Relaxed structures from a DFT study of Ta on Co's site at the basal ⟨a⟩ edge dislocation in Co (P63/mmc)

They can include metastable forms and reference structures, such as a clean host or a free molecule. Learned potentials proposed many of the starting structures, and made any amorphous part.

The defect in the dipole's cell (Co743Ta, net moment 1230 μB), relaxed in RPBE with the first 500 atoms held:
744
Lattice="39.1538 0 0 0.0682 24.4975 2.1788 0 0 8.7151" pbc="T T T"
Co 9.427 5.296 0.511
Co 12.111 5.293 0.528
Co 4.012 5.225 0.642
Co 6.728 5.303 0.561
Co 14.832 5.261 0.603
Co 19.924 0.987 0.742
Co 38.115 0.956 0.746
Co 1.569 1.085 0.725
Co 17.309 1.12 0.718
Co 4.181 1.202 0.7
Co 14.694 1.227 0.691
Co 6.795 1.272 0.68
Co 9.428 1.291 0.673
Co 12.07 1.279 0.676
Co 25.227 4.828 0.71
Co 27.77 4.785 0.712
Co 30.311 4.782 0.713
Co 32.853 4.818 0.712
Co 22.678 4.904 0.705
Co 35.397 4.888 0.71
Co 20.113 5.01 0.694
Co 37.952 4.985 0.704
Co 1.378 5.101 0.686
Co 17.511 5.135 0.667
Co 27.724 0.73 0.791
Co 30.327 0.726 0.792
Co 25.126 0.775 0.777
Co 32.924 0.762 0.779
Co 35.516 0.841 0.763
Co 22.529 0.862 0.76
Co 5.88 9.446 0.857
Co 10.704 9.447 0.927
Co 8.297 9.457 0.914
Co 13.114 9.45 0.887
Co 8.098 3.301 1.234
Co 10.758 3.294 1.22
Co 2.815 3.167 1.345
Co 16.056 3.208 1.316
Co 5.452 3.277 1.287
Co 13.414 3.287 1.257
Co 29.032 2.748 1.447
Co 23.881 2.838 1.432
Co 26.457 2.773 1.443
Co 31.605 2.765 1.446
Co 34.178 2.823 1.438
Co 21.295 2.939 1.408
Co 36.756 2.914 1.421
Co 0.197 3.033 1.391
Co 18.688 3.068 1.37
Co 31.555 6.834 1.409
Co 34.058 6.886 1.416
Co 36.555 6.968 1.428
Co 39.034 7.077 1.449
Co 36.426 11.074 1.426
Co 36.335 15.195 1.408
Co 19.091 7.109 1.463
Co 2.326 7.209 1.496
Co 16.668 7.256 1.538
Co 38.873 11.199 1.466
Co 2.159 11.333 1.507
Co 38.774 15.333 1.453
Co 2.073 15.455 1.482
Co 4.541 15.55 1.504
Co 7.018 15.61 1.521
Co 9.498 15.634 1.53
Co 11.977 15.621 1.527
Co 14.454 15.571 1.511
Co 4.726 7.351 1.606
Co 4.603 11.448 1.552
Co 7.053 11.51 1.598
Co 9.497 11.519 1.625
Co 11.937 11.513 1.614
Co 14.385 11.471 1.573
Co 7.105 7.394 1.748
Co 14.284 7.38 1.679
Co 9.499 7.357 1.81
Co 11.901 7.366 1.789
Co 8.084 5.301 2.708
Co 10.768 5.293 2.689
Co 13.466 5.29 2.739
Co 2.685 5.163 2.847
Co 16.184 5.202 2.819
Co 5.364 5.279 2.782
Co 34.017 8.931 2.846
Co 36.408 13.135 2.837
Co 36.248 17.255 2.838
Co 23.828 0.813 2.948
Co 21.228 0.921 2.93
Co 36.815 0.895 2.934
Co 0.264 1.021 2.915
Co 2.875 1.147 2.892
Co 18.617 1.054 2.909
Co 5.487 1.244 2.867
Co 16.001 1.18 2.883
Co 8.109 1.286 2.854
Co 10.75 1.288 2.852
Co 13.384 1.26 2.861
Co 26.499 4.802 2.89
Co 29.041 4.779 2.891
Co 31.582 4.795 2.891
Co 34.124 4.849 2.89
Co 23.953 4.862 2.887
Co 36.673 4.933 2.886
Co 0.084 5.042 2.875
Co 21.398 4.954 2.88
Co 18.818 5.07 2.862
Co 36.488 9.019 2.867
Co 38.945 9.135 2.894
Co 2.234 9.27 2.934
Co 38.848 13.268 2.879
Co 2.138 13.397 2.919
Co 38.682 17.392 2.898
Co 2 17.507 2.923
Co 4.494 17.596 2.936
Co 14.507 17.618 2.94
Co 6.996 17.656 2.944
Co 9.501 17.681 2.947
Co 12.005 17.668 2.946
Co 1.774 21.559 2.94
Co 17.234 21.588 2.938
Co 4.356 21.657 2.92
Co 6.929 21.723 2.91
Co 12.077 21.736 2.91
Co 14.652 21.68 2.919
Co 9.502 21.751 2.907
Co 26.424 0.747 2.964
Co 29.026 0.724 2.973
Co 31.626 0.739 2.966
Co 34.22 0.796 2.95
Co 16.754 9.315 2.956
Co 4.665 9.403 2.997
Co 14.325 9.43 3.032
Co 4.591 13.5 2.958
Co 14.402 13.522 2.971
Co 7.047 13.562 2.987
Co 9.499 13.581 2.998
Co 11.949 13.57 2.994
Co 35.703 21.3 3.024
Co 38.328 21.434 2.974
Co 9.501 9.449 3.107
Co 7.091 9.462 3.068
Co 11.908 9.45 3.091
Co 6.774 3.299 3.437
Co 9.428 3.297 3.399
Co 12.088 3.293 3.412
Co 1.503 3.099 3.549
Co 17.375 3.14 3.523
Co 4.133 3.23 3.496
Co 14.736 3.26 3.465
Co 25.169 2.801 3.617
Co 27.744 2.755 3.625
Co 30.319 2.752 3.626
Co 32.892 2.789 3.622
Co 22.59 2.884 3.6
Co 35.466 2.864 3.609
Co 19.995 3.001 3.57
Co 38.051 2.971 3.586
Co 32.807 6.855 3.591
Co 35.308 6.923 3.6
Co 37.798 7.02 3.615
Co 1.109 7.141 3.646
Co 35.2 11.022 3.585
Co 37.65 11.134 3.625
Co 37.553 15.265 3.612
Co 0.845 15.397 3.647
Co 3.142 19.59 3.646
Co 15.861 19.616 3.647
Co 5.689 19.667 3.643
Co 8.231 19.712 3.642
Co 10.772 19.718 3.642
Co 13.314 19.685 3.644
Co 36.955 23.383 3.635
Co 0.411 23.512 3.613
Co 18.601 23.545 3.607
Co 3.012 23.633 3.595
Co 5.606 23.722 3.579
Co 13.402 23.739 3.573
Co 15.998 23.662 3.589
Co 8.2 23.768 3.565
Co 10.802 23.773 3.561
Co 17.873 7.18 3.671
Co 3.531 7.281 3.721
Co 0.939 11.266 3.665
Co 3.38 11.396 3.708
Co 15.61 11.429 3.727
Co 3.305 15.506 3.672
Co 5.779 15.585 3.692
Co 8.258 15.627 3.706
Co 10.738 15.632 3.709
Co 13.216 15.601 3.699
Co 37.147 19.369 3.677
Co 0.583 19.487 3.654
Co 31.726 23.219 3.678
Co 34.343 23.275 3.661
Co 15.473 7.331 3.782
Co 5.828 11.487 3.755
Co 8.277 11.519 3.794
Co 10.717 11.517 3.803
Co 13.16 11.499 3.775
Co 5.916 7.396 3.861
Co 13.095 7.382 3.925
Co 8.299 7.373 3.97
Co 10.701 7.354 3.988
Co 6.728 5.302 4.919
Co 9.427 5.296 4.868
Co 12.111 5.294 4.886
Co 14.694 1.227 5.049
Co 6.795 1.272 5.037
Co 9.428 1.291 5.031
Co 12.07 1.279 5.034
Co 1.378 5.101 5.043
Co 17.511 5.135 5.024
Co 4.011 5.226 4.999
Co 14.831 5.261 4.96
Co 35.254 8.971 5.035
Co 37.628 13.2 5.037
Co 27.724 0.73 5.149
Co 25.126 0.775 5.135
Co 32.924 0.762 5.137
Co 35.516 0.841 5.121
Co 22.529 0.862 5.118
Co 19.924 0.987 5.099
Co 38.115 0.956 5.104
Co 1.569 1.085 5.083
Co 17.309 1.12 5.075
Co 4.181 1.202 5.058
Co 25.227 4.828 5.067
Co 27.77 4.785 5.07
Co 30.311 4.782 5.07
Co 32.853 4.818 5.07
Co 22.678 4.904 5.063
Co 35.397 4.888 5.068
Co 20.113 5.01 5.052
Co 37.952 4.985 5.061
Co 37.719 9.074 5.058
Co 1.014 9.201 5.09
Co 3.45 9.34 5.14
Co 0.915 13.334 5.078
Co 3.363 13.453 5.117
Co 37.459 17.326 5.054
Co 0.76 17.452 5.092
Co 3.245 17.555 5.109
Co 5.744 17.63 5.119
Co 13.257 17.647 5.123
Co 8.248 17.673 5.125
Co 10.753 17.679 5.126
Co 0.477 21.499 5.134
Co 3.067 21.612 5.108
Co 15.941 21.639 5.106
Co 5.642 21.695 5.093
Co 8.215 21.742 5.087
Co 10.789 21.749 5.087
Co 13.364 21.713 5.092
Co 30.327 0.726 5.15
Co 5.88 9.446 5.214
Co 15.539 9.382 5.171
Co 13.114 9.45 5.245
Co 5.819 13.536 5.153
Co 8.274 13.576 5.174
Co 10.724 13.579 5.176
Co 13.175 13.552 5.164
Co 34.384 21.243 5.232
Co 37.018 21.367 5.176
Co 10.704 9.447 5.285
Co 8.297 9.457 5.272
Co 5.452 3.278 5.645
Co 8.099 3.301 5.591
Co 10.759 3.294 5.577
Co 13.414 3.287 5.615
Co 0.197 3.033 5.748
Co 18.688 3.068 5.727
Co 2.815 3.167 5.703
Co 16.056 3.208 5.674
Co 6.902 23.75 5.75
Co 9.5 23.775 5.739
Co 12.103 23.761 5.744
Co 29.031 2.748 5.805
Co 23.881 2.838 5.789
Co 26.457 2.773 5.801
Co 31.605 2.765 5.803
Co 34.178 2.823 5.795
Co 21.295 2.939 5.766
Co 36.756 2.914 5.778
Co 31.555 6.834 5.767
Co 34.058 6.886 5.774
Co 36.555 6.968 5.786
Co 19.091 7.109 5.82
Co 39.034 7.077 5.806
Co 36.426 11.074 5.784
Co 38.873 11.199 5.823
Co 36.335 15.195 5.766
Co 38.774 15.333 5.81
Co 2.073 15.455 5.839
Co 38.447 19.429 5.842
Co 1.865 19.542 5.828
Co 4.416 19.633 5.823
Co 6.96 19.694 5.821
Co 9.501 19.72 5.82
Co 12.043 19.706 5.822
Co 14.587 19.655 5.824
Co 33.036 23.24 5.85
Co 35.649 23.324 5.827
Co 38.261 23.447 5.803
Co 19.906 23.478 5.797
Co 1.712 23.575 5.783
Co 17.298 23.608 5.777
Co 4.309 23.683 5.766
Co 14.7 23.706 5.76
Co 2.326 7.209 5.854
Co 16.668 7.256 5.895
Co 2.159 11.333 5.865
Co 4.603 11.448 5.91
Co 14.385 11.471 5.93
Co 4.541 15.55 5.861
Co 7.018 15.61 5.879
Co 9.498 15.634 5.888
Co 11.977 15.621 5.884
Co 14.454 15.571 5.869
Co 35.831 19.305 5.878
Co 4.726 7.352 5.964
Co 14.284 7.38 6.036
Co 7.053 11.51 5.956
Co 9.497 11.519 5.982
Co 11.937 11.513 5.972
Co 7.105 7.393 6.106
Co 11.901 7.366 6.147
Co 9.498 7.357 6.167
Co 10.768 5.293 7.047
Co 5.364 5.28 7.14
Co 8.084 5.301 7.065
Co 13.467 5.29 7.097
Co 2.875 1.147 7.249
Co 5.487 1.244 7.225
Co 16.001 1.18 7.24
Co 8.109 1.286 7.211
Co 10.75 1.288 7.21
Co 13.385 1.26 7.218
Co 26.499 4.802 7.247
Co 29.041 4.779 7.249
Co 31.582 4.795 7.249
Co 34.124 4.849 7.248
Co 23.953 4.862 7.244
Co 36.673 4.933 7.244
Co 0.084 5.042 7.233
Co 21.398 4.954 7.237
Co 18.818 5.07 7.22
Co 2.685 5.163 7.205
Co 16.184 5.202 7.176
Co 34.017 8.931 7.204
Co 36.488 9.019 7.225
Co 36.408 13.135 7.194
Co 38.848 13.268 7.237
Co 36.248 17.255 7.195
Co 26.424 0.747 7.322
Co 29.026 0.724 7.33
Co 31.626 0.739 7.323
Co 23.828 0.813 7.305
Co 34.22 0.796 7.308
Co 21.228 0.921 7.288
Co 36.815 0.895 7.292
Co 0.264 1.021 7.273
Co 18.617 1.054 7.266
Co 38.945 9.135 7.252
Co 2.234 9.27 7.291
Co 16.754 9.314 7.314
Co 2.138 13.397 7.276
Co 4.591 13.5 7.315
Co 14.402 13.522 7.328
Co 7.047 13.562 7.345
Co 38.682 17.392 7.256
Co 2 17.507 7.28
Co 4.494 17.596 7.293
Co 14.507 17.618 7.297
Co 6.996 17.656 7.302
Co 9.501 17.681 7.305
Co 12.005 17.668 7.304
Co 38.328 21.434 7.332
Co 1.774 21.558 7.298
Co 17.234 21.588 7.296
Co 4.356 21.658 7.278
Co 6.929 21.723 7.268
Co 12.077 21.736 7.267
Co 14.652 21.68 7.276
Co 9.502 21.751 7.265
Co 4.665 9.403 7.354
Co 14.325 9.43 7.389
Co 7.091 9.461 7.426
Co 11.908 9.45 7.449
Co 9.499 13.581 7.356
Co 11.949 13.57 7.351
Co 35.703 21.3 7.382
Co 9.501 9.449 7.464
Co 6.773 3.299 7.794
Co 9.428 3.296 7.756
Co 12.088 3.293 7.769
Co 14.736 3.26 7.823
Co 19.995 3.001 7.927
Co 38.051 2.971 7.944
Co 1.503 3.099 7.906
Co 17.375 3.14 7.881
Co 4.133 3.23 7.853
Co 32.807 6.855 7.948
Co 35.2 11.022 7.943
Co 5.605 23.722 7.937
Co 13.402 23.739 7.93
Co 15.998 23.662 7.947
Co 8.2 23.768 7.922
Co 10.802 23.773 7.919
Co 25.169 2.801 7.975
Co 27.744 2.755 7.982
Co 30.319 2.752 7.983
Co 32.892 2.789 7.979
Co 22.59 2.884 7.958
Co 35.466 2.864 7.967
Co 35.308 6.923 7.958
Co 37.798 7.02 7.973
Co 1.109 7.141 8.003
Co 17.873 7.18 8.028
Co 37.65 11.134 7.982
Co 0.939 11.266 8.022
Co 37.553 15.265 7.969
Co 0.845 15.397 8.005
Co 3.305 15.506 8.03
Co 5.779 15.585 8.049
Co 37.147 19.368 8.035
Co 0.583 19.487 8.012
Co 3.142 19.59 8.003
Co 15.861 19.616 8.005
Co 5.689 19.667 8
Co 8.231 19.712 7.999
Co 10.772 19.718 8
Co 13.314 19.685 8.001
Co 31.726 23.219 8.035
Co 34.343 23.275 8.018
Co 36.955 23.383 7.993
Co 0.411 23.512 7.971
Co 18.601 23.545 7.965
Co 3.012 23.633 7.953
Co 3.531 7.281 8.078
Co 15.473 7.33 8.139
Co 3.38 11.396 8.066
Co 15.61 11.429 8.085
Co 5.828 11.487 8.112
Co 13.16 11.5 8.132
Co 8.258 15.627 8.063
Co 10.738 15.632 8.067
Co 13.216 15.601 8.056
Co 5.916 7.397 8.218
Co 8.276 11.519 8.152
Co 10.717 11.517 8.16
Co 8.298 7.372 8.327
Co 10.701 7.354 8.346
Co 13.095 7.382 8.282
Co 35.254 8.971 9.392
Co 37.719 9.074 9.416
Co 1.014 9.201 9.448
Co 37.628 13.2 9.395
Co 0.915 13.334 9.435
Co 37.459 17.326 9.411
Co 0.76 17.452 9.449
Co 5.642 21.695 9.45
Co 8.215 21.742 9.444
Co 10.789 21.749 9.444
Co 13.364 21.713 9.449
Co 3.45 9.34 9.498
Co 15.539 9.382 9.529
Co 3.363 13.453 9.475
Co 5.819 13.536 9.511
Co 8.274 13.576 9.531
Co 10.724 13.579 9.534
Co 13.175 13.551 9.521
Co 3.245 17.555 9.466
Co 5.744 17.63 9.477
Co 13.257 17.647 9.48
Co 8.248 17.673 9.482
Co 10.753 17.679 9.484
Co 37.018 21.367 9.533
Co 0.477 21.499 9.492
Co 3.066 21.612 9.465
Co 15.941 21.639 9.463
Co 34.384 21.243 9.589
Co 1.712 23.575 10.14
Co 17.298 23.608 10.134
Co 4.309 23.683 10.124
Co 6.902 23.75 10.108
Co 14.7 23.706 10.117
Co 9.5 23.776 10.097
Co 12.103 23.761 10.102
Co 35.831 19.305 10.236
Co 38.447 19.429 10.2
Co 1.865 19.542 10.185
Co 4.416 19.632 10.18
Co 6.96 19.694 10.178
Co 9.501 19.72 10.178
Co 12.043 19.706 10.179
Co 14.587 19.655 10.181
Co 33.036 23.24 10.207
Co 35.649 23.324 10.184
Co 38.261 23.447 10.16
Co 19.906 23.478 10.154
Co 26.547 6.838 1.41
Co 29.051 6.814 1.408
Co 24.045 6.896 1.417
Co 21.554 6.985 1.431
Co 26.615 10.916 1.358
Co 29.066 10.913 1.359
Co 31.518 10.926 1.362
Co 24.161 10.977 1.384
Co 33.973 10.979 1.388
Co 21.711 11.091 1.435
Co 21.79 15.214 1.407
Co 19.267 11.229 1.477
Co 16.83 11.37 1.524
Co 19.361 15.362 1.454
Co 16.916 15.484 1.487
Co 29.087 17.142 2.539
Co 31.484 17.119 2.577
Co 26.692 17.227 2.559
Co 26.66 12.929 2.735
Co 29.089 12.973 2.731
Co 31.524 12.978 2.744
Co 33.86 17.121 2.708
Co 24.267 17.208 2.692
Co 24.104 8.941 2.849
Co 26.581 8.883 2.833
Co 29.061 8.86 2.824
Co 31.54 8.877 2.83
Co 24.148 12.985 2.781
Co 33.968 13.028 2.789
Co 21.719 13.147 2.84
Co 21.883 17.274 2.836
Co 21.636 9.034 2.87
Co 19.187 9.165 2.904
Co 19.286 13.295 2.882
Co 16.849 13.427 2.929
Co 19.459 17.422 2.896
Co 16.994 17.536 2.925
Co 22.46 21.326 3.03
Co 19.835 21.464 2.975
Co 25.098 21.239 3.087
Co 27.766 21.223 3.131
Co 30.413 21.198 3.128
Co 33.064 21.207 3.082
Co 27.945 15.046 3.417
Co 30.315 15.043 3.43
Co 27.849 10.908 3.545
Co 30.295 10.914 3.537
Co 32.708 15.041 3.479
Ta 25.46 15.067 3.503
Co 27.799 6.822 3.587
Co 30.303 6.819 3.587
Co 22.798 6.937 3.602
Co 25.295 6.862 3.592
Co 20.318 7.043 3.623
Co 32.747 10.947 3.553
Co 22.926 11.023 3.599
Co 25.388 10.962 3.558
Co 20.483 11.156 3.634
Co 22.958 15.141 3.554
Co 35.126 15.126 3.555
Co 20.563 15.291 3.614
Co 21.212 23.411 3.632
Co 18.048 11.301 3.68
Co 18.136 15.427 3.652
Co 15.684 15.532 3.679
Co 34.491 19.245 3.731
Co 21.01 19.396 3.682
Co 18.42 19.519 3.657
Co 26.451 23.234 3.675
Co 29.094 23.213 3.684
Co 23.827 23.302 3.657
Co 29.073 19.199 3.849
Co 31.765 19.196 3.81
Co 23.675 19.28 3.76
Co 26.393 19.259 3.808
Co 27.851 17.099 4.725
Co 30.27 17.136 4.727
Co 32.664 17.1 4.812
Co 27.835 13.003 4.906
Co 30.291 12.974 4.911
Co 32.739 12.997 4.944
Co 23.106 17.164 4.947
Co 25.475 17.256 4.861
Co 25.342 8.907 5.021
Co 27.82 8.865 5.006
Co 30.298 8.868 5.005
Co 32.779 8.9 5.016
Co 22.869 8.98 5.04
Co 25.401 12.948 4.999
Co 22.971 13.111 4.99
Co 35.188 13.075 4.992
Co 20.514 13.221 5.038
Co 35.047 17.183 4.96
Co 20.412 9.1 5.066
Co 17.969 9.239 5.106
Co 18.074 13.366 5.085
Co 15.627 13.48 5.13
Co 20.689 17.355 5.051
Co 18.236 17.482 5.093
Co 15.753 17.581 5.112
Co 18.532 21.529 5.134
Co 23.777 21.28 5.239
Co 21.146 21.391 5.179
Co 26.434 21.229 5.299
Co 29.083 21.2 5.315
Co 31.742 21.197 5.287
Co 29.092 15.046 5.603
Co 31.494 15.037 5.63
Co 26.622 10.922 5.731
Co 29.066 10.923 5.713
Co 31.518 10.927 5.721
Co 33.973 10.979 5.746
Co 26.69 15.045 5.699
Co 33.909 15.071 5.694
Co 26.547 6.839 5.768
Co 29.051 6.815 5.765
Co 24.046 6.896 5.775
Co 21.554 6.985 5.789
Co 24.152 10.976 5.759
Co 21.709 11.102 5.789
Co 19.267 11.23 5.835
Co 24.218 15.106 5.757
Co 21.792 15.211 5.766
Co 19.363 15.362 5.815
Co 16.917 15.484 5.846
Co 19.712 19.458 5.846
Co 17.139 19.57 5.829
Co 25.137 23.26 5.849
Co 22.517 23.353 5.824
Co 16.83 11.37 5.882
Co 33.132 19.203 5.949
Co 22.332 19.319 5.88
Co 27.773 23.22 5.86
Co 30.411 23.209 5.859
Co 27.73 19.193 6.013
Co 30.419 19.199 6.01
Co 25.023 19.292 5.992
Co 29.075 17.144 6.891
Co 31.477 17.117 6.935
Co 26.676 17.115 6.969
Co 26.634 12.989 7.127
Co 29.073 12.977 7.083
Co 31.516 12.981 7.102
Co 33.965 13.029 7.146
Co 33.857 17.12 7.064
Co 24.293 17.176 7.08
Co 24.106 8.94 7.211
Co 26.579 8.884 7.194
Co 29.06 8.864 7.18
Co 31.539 8.878 7.188
Co 21.638 9.038 7.228
Co 24.175 13.041 7.167
Co 21.732 13.154 7.193
Co 19.293 13.298 7.241
Co 21.897 17.276 7.184
Co 19.188 9.166 7.262
Co 16.851 13.428 7.287
Co 19.465 17.421 7.255
Co 16.996 17.535 7.282
Co 19.835 21.463 7.333
Co 33.065 21.208 7.439
Co 22.459 21.325 7.382
Co 25.104 21.244 7.464
Co 27.754 21.201 7.486
Co 30.418 21.2 7.482
Co 27.893 15.049 7.804
Co 30.292 15.045 7.786
Co 32.699 15.042 7.835
Co 27.799 6.822 7.944
Co 30.303 6.82 7.944
Co 25.295 6.86 7.948
Co 27.844 10.918 7.898
Co 30.292 10.917 7.894
Co 32.745 10.948 7.909
Co 22.931 11.034 7.949
Co 25.388 10.965 7.916
Co 25.454 15.053 7.852
Co 35.123 15.127 7.911
Co 23.011 15.152 7.91
Co 22.798 6.937 7.959
Co 20.318 7.045 7.98
Co 20.488 11.16 7.991
Co 18.049 11.302 8.037
Co 20.582 15.291 7.971
Co 18.143 15.427 8.009
Co 15.686 15.532 8.037
Co 21.014 19.394 8.04
Co 18.421 19.517 8.014
Co 26.456 23.235 8.032
Co 29.09 23.209 8.038
Co 23.824 23.299 8.016
Co 21.212 23.41 7.99
Co 34.491 19.244 8.089
Co 23.66 19.282 8.111
Co 26.391 19.202 8.183
Co 29.084 19.207 8.193
Co 31.771 19.196 8.165
Co 30.284 17.136 9.082
Co 27.883 17.153 9.092
Co 25.478 17.093 9.197
Co 32.671 17.101 9.169
Co 25.406 13.026 9.332
Co 27.859 12.978 9.274
Co 30.297 12.974 9.267
Co 32.742 12.997 9.301
Co 22.946 13.09 9.35
Co 35.189 13.075 9.349
Co 23.085 17.202 9.309
Co 35.05 17.183 9.317
Co 25.342 8.901 9.377
Co 27.823 8.864 9.363
Co 30.301 8.866 9.361
Co 32.779 8.9 9.373
Co 22.866 8.981 9.396
Co 20.409 9.098 9.421
Co 20.509 13.223 9.396
Co 18.071 13.365 9.442
Co 20.683 17.352 9.408
Co 18.232 17.482 9.449
Co 17.968 9.239 9.463
Co 15.626 13.48 9.487
Co 15.752 17.581 9.469
Co 21.146 21.391 9.536
Co 18.532 21.529 9.491
Co 31.744 21.198 9.644
Co 23.777 21.273 9.601
Co 26.433 21.221 9.651
Co 29.098 21.215 9.664
Co 31.498 15.037 9.983
Co 24.209 15.094 10.011
Co 26.701 15.067 9.952
Co 29.1 15.05 9.959
Co 33.911 15.071 10.051
Co 19.712 19.459 10.202
Co 17.138 19.571 10.187
Co 27.772 23.219 10.216
Co 30.414 23.213 10.219
Co 25.139 23.26 10.202
Co 22.519 23.35 10.182
Co 25.047 19.244 10.308
Co 33.13 19.203 10.309
Co 22.337 19.33 10.254
Co 27.765 19.238 10.361
Co 30.427 19.202 10.37
